Relaxed structures: FrAgS

Films of FrAgS were cut with (010) or (100) faces. Each has the bulk's composition, and bare surfaces. Indices refer to the conventional cell of the ordered crystal (Cmcm). The in-plane lattice was held at the bulk's, and all atoms relaxed.

The (010) surface of FrAgS (Cmcm), 13.7 Å film, relaxed in r2SCAN:
18
Lattice="6.537 0 0 0 7.2472 0 0 0 25.549" pbc="T T F"
S 1.634 3.624 5.744
Fr 1.634 0 5.775
Ag 3.291 3.624 7.406
Ag 6.514 3.624 7.406
S 4.903 3.624 9.135
Fr 4.903 0 9.405
Fr 1.634 3.624 10.852
S 1.634 0 11.073
Ag 0 0 12.774
Ag 3.269 0 12.774
S 4.903 0 14.476
Fr 4.903 3.624 14.697
Fr 1.634 0 16.144
S 1.634 3.624 16.414
Ag 0.023 3.624 18.143
Ag 3.246 3.624 18.143
Fr 4.903 0 19.774
S 4.903 3.624 19.805

The (010) surface of FrAgS (Cmcm), 13.7 Å film, relaxed in PBEsol:
18
Lattice="6.3259 0 0 0 7.1416 0 0 0 25.549" pbc="T T F"
Fr 1.581 0 5.419
S 1.581 3.571 5.391
Ag 3.178 3.571 7.079
Ag 6.31 3.571 7.079
S 4.744 3.571 8.816
Fr 4.744 0 9.377
Fr 1.581 3.571 10.53
S 1.581 0 11.058
Ag 0 0 12.774
Ag 3.163 0 12.774
S 4.744 0 14.491
Fr 4.744 3.571 15.019
Fr 1.581 0 16.172
S 1.581 3.571 16.733
Ag 0.016 3.571 18.47
Ag 3.147 3.571 18.47
Fr 4.744 0 20.13
S 4.744 3.571 20.158

The (100) surface of FrAgS (Cmcm), 10.7 Å film, relaxed in r2SCAN:
18
Lattice="6.537 0 0 0 9.0285 0 0 0 20.1421" pbc="T T F"
Ag 0 4.514 6.447
Ag 3.269 4.514 6.447
Fr 4.903 1.253 6.522
S 1.634 2.789 6.485
S 4.903 6.24 6.485
Fr 1.634 7.775 6.522
Ag 0 0 10.071
Ag 3.269 0 10.071
S 4.903 1.705 10.071
Fr 1.634 3.352 10.071
Fr 4.903 5.677 10.071
S 1.634 7.324 10.071
Fr 4.903 1.253 13.62
Fr 1.634 7.775 13.62
S 1.634 2.789 13.657
Ag 0 4.514 13.695
Ag 3.269 4.514 13.695
S 4.903 6.24 13.657

The (100) surface of FrAgS (Cmcm), 10.7 Å film, relaxed in PBEsol:
18
Lattice="6.3259 0 0 0 9.1043 0 0 0 20.1421" pbc="T T F"
S 1.581 2.817 6.535
Ag 0 4.552 6.494
Ag 3.163 4.552 6.494
S 4.744 6.287 6.535
Fr 4.744 1.305 6.583
Fr 1.581 7.8 6.583
Ag 0 0 10.071
Ag 3.163 0 10.071
S 4.744 1.719 10.071
Fr 1.581 3.348 10.071
Fr 4.744 5.756 10.071
S 1.581 7.385 10.071
Fr 4.744 1.305 13.559
S 1.581 2.817 13.607
Ag 0 4.552 13.648
Ag 3.163 4.552 13.648
S 4.744 6.287 13.607
Fr 1.581 7.8 13.559
